Relaxed structures: Fm-3m Rb2PtCl6(110) on Fd-3m Ge(110)

1 cell of Rb2PtCl6(110) on 3 of Ge(110), with [1-10] along [1-1-2]; the film is strained by −0.4% and −0.4% in the plane and +0.5% along its normal. The learned potential PET-MAD placed the film on the substrate, for up to three pairs of terminations. DFT then relaxed up to 6 Å on each side of the interface, with the rest of the substrate held and the rest of the film rigid, and the same atoms of each slab alone.

The interface (36 Cl, 66 Ge, 6 H, 6 Pt and 12 Rb atoms), relaxed in r2SCAN+rVV10:
126
Lattice="4.0008 5.658 0 -8.0016 5.658 0 0 0 57.6" pbc="T T F"
H 0.011 1.942 6.817
H -6 5.136 6.814
H -1.999 5.136 6.814
H 2.002 5.136 6.814
H -3.99 7.6 6.817
H 0.011 7.6 6.817
Ge -3.997 2.852 8.059
Ge 0.004 2.852 8.059
Ge -1.997 4.229 8.059
Ge 2.004 4.229 8.059
Ge -3.997 8.509 8.059
Ge -1.997 9.887 8.059
Ge 0.004 1.418 10.03
Ge -5.998 5.659 10.031
Ge -1.997 5.659 10.031
Ge 2.004 5.659 10.031
Ge -3.997 7.076 10.03
Ge 0.004 7.076 10.03
Ge -3.999 2.829 12.033
Ge 0.002 2.829 12.033
Ge -5.999 4.246 12.033
Ge -1.998 4.246 12.033
Ge 2.003 4.246 12.033
Ge -3.999 8.487 12.033
Ge 0 1.415 14.034
Ge -6.001 5.658 14.034
Ge -2 5.658 14.034
Ge 2 5.658 14.034
Ge -4.001 7.072 14.034
Ge 0 7.072 14.034
Ge -4.001 2.829 16.034
Ge 0 2.829 16.034
Ge -6.001 4.244 16.034
Ge -2 4.244 16.034
Ge 2 4.244 16.034
Ge -4.001 8.487 16.034
Ge 0 1.415 18.035
Ge -6.001 5.658 18.035
Ge -2 5.658 18.035
Ge 2 5.658 18.035
Ge -4.001 7.072 18.035
Ge 0 7.072 18.035
Ge -4.001 2.829 20.035
Ge 0 2.829 20.035
Ge -6.001 4.244 20.035
Ge -2 4.244 20.035
Ge 2 4.244 20.035
Ge -4.001 8.487 20.035
Ge 0 1.415 22.035
Ge -6.001 5.658 22.035
Ge -2 5.658 22.035
Ge 2 5.658 22.035
Ge -4.001 7.072 22.035
Ge 0 7.072 22.035
Ge -0.039 2.823 24.034
Ge 1.985 4.199 23.972
Ge -0.028 8.483 24.049
Ge -2.029 4.261 24.064
Ge -4.011 8.456 24.06
Ge -2.024 9.911 24.056
Ge 1.977 5.618 25.911
Ge -0.071 1.38 26.016
Ge -0.04 6.99 26.031
Ge -2.081 5.584 26.138
Ge -6.017 5.714 26.068
Ge -3.982 7.133 26.133
Ge -3.931 3.103 27.711
Ge -2.184 9.592 27.748
Ge -0.211 3.006 27.836
Ge 2.005 4.064 27.765
Ge -4.102 8.203 28.423
Ge -2.08 4.545 28.467
Cl 1.597 5.529 29.405
Cl 0.46 2.041 29.892
Cl -6.903 4.965 31.424
Pt -0.675 0.817 31.576
Cl -2.521 2.254 31.62
Rb -0.64 4.98 32.005
Rb -4.803 7.833 32.031
Cl 2.354 5.155 33.199
Cl 0.407 2.28 33.535
Cl -3.674 5.096 33.562
Cl -1.765 7.796 33.552
Rb -2.627 2.181 35.167
Rb -6.774 5.087 35.166
Cl -0.804 5.104 35.243
Pt -2.711 6.451 35.221
Cl -4.618 7.795 35.258
Cl -3.657 5.101 36.859
Cl -1.763 7.798 36.857
Cl 0.242 2.134 37.052
Cl 2.343 5.099 37.054
Pt -0.709 0.788 38.703
Cl -2.613 2.138 38.705
Rb -0.713 5.036 38.703
Cl -6.81 5.093 38.702
Rb -4.709 7.857 38.705
Cl 0.237 2.139 40.351
Cl 2.344 5.101 40.354
Cl -3.658 5.099 40.548
Cl -1.759 7.792 40.547
Rb -2.709 2.199 42.2
Rb -6.714 5.036 42.197
Cl -0.809 5.093 42.196
Pt -2.71 6.446 42.197
Cl -4.614 7.796 42.199
Cl -3.657 5.101 43.848
Cl -1.763 7.798 43.846
Cl 0.242 2.134 44.041
Cl 2.343 5.099 44.043
Pt -0.708 0.788 45.697
Cl -2.615 2.132 45.684
Rb -0.722 5.039 45.681
Cl -6.804 5.102 45.679
Rb -4.699 7.856 45.68
Cl 0.234 2.126 47.37
Cl 2.351 5.11 47.372
Cl -3.653 5.11 47.493
Cl -1.762 7.782 47.489
Rb -2.829 2.292 49.071
Rb -6.589 4.947 49.061
Cl -0.799 5.098 49.176
Pt -2.708 6.45 49.173
Cl -4.618 7.8 49.172
Cl -3.67 5.094 50.799
Cl -1.752 7.812 50.797

The strained slab of Fm-3m Rb2PtCl6(110) alone (36 Cl, 6 Pt and 12 Rb atoms), relaxed in r2SCAN+rVV10:
54
Lattice="4.0008 5.658 0 -8.0016 5.658 0 0 0 34.56" pbc="T T F"
Cl 0.112 2.054 6.95
Cl 2.2 5.006 6.949
Pt -0.843 0.7 8.573
Cl -2.75 2.047 8.593
Cl -6.937 5.01 8.586
Rb -0.714 4.852 8.661
Rb -4.972 7.863 8.655
Cl 0.106 2.039 10.252
Cl 2.212 5.016 10.252
Cl -3.787 5.017 10.374
Cl -1.899 7.696 10.372
Rb -2.833 2.107 12.043
Rb -6.853 4.947 12.04
Cl -0.937 5.015 12.049
Pt -2.843 6.357 12.035
Cl -4.748 7.699 12.047
Cl -3.789 5.01 13.688
Cl -1.896 7.707 13.686
Cl 0.109 2.043 13.881
Cl 2.211 5.009 13.883
Pt -0.842 0.697 15.532
Cl -2.746 2.047 15.534
Rb -0.845 4.945 15.532
Cl -6.942 5.002 15.531
Rb -4.841 7.766 15.534
Cl 0.105 2.049 17.18
Cl 2.212 5.01 17.183
Cl -3.791 5.008 17.377
Cl -1.891 7.701 17.376
Rb -2.841 2.108 19.029
Rb -6.846 4.945 19.026
Cl -0.941 5.002 19.026
Pt -2.842 6.355 19.026
Cl -4.746 7.705 19.028
Cl -3.789 5.01 20.677
Cl -1.896 7.707 20.675
Cl 0.109 2.043 20.87
Cl 2.211 5.009 20.872
Pt -0.84 0.697 22.527
Cl -2.747 2.041 22.513
Rb -0.855 4.948 22.51
Cl -6.936 5.011 22.508
Rb -4.832 7.765 22.509
Cl 0.102 2.035 24.199
Cl 2.219 5.019 24.201
Cl -3.785 5.019 24.322
Cl -1.894 7.691 24.318
Rb -2.962 2.202 25.901
Rb -6.721 4.856 25.89
Cl -0.931 5.008 26.005
Pt -2.84 6.359 26.002
Cl -4.75 7.709 26.001
Cl -3.803 5.003 27.628
Cl -1.884 7.721 27.627
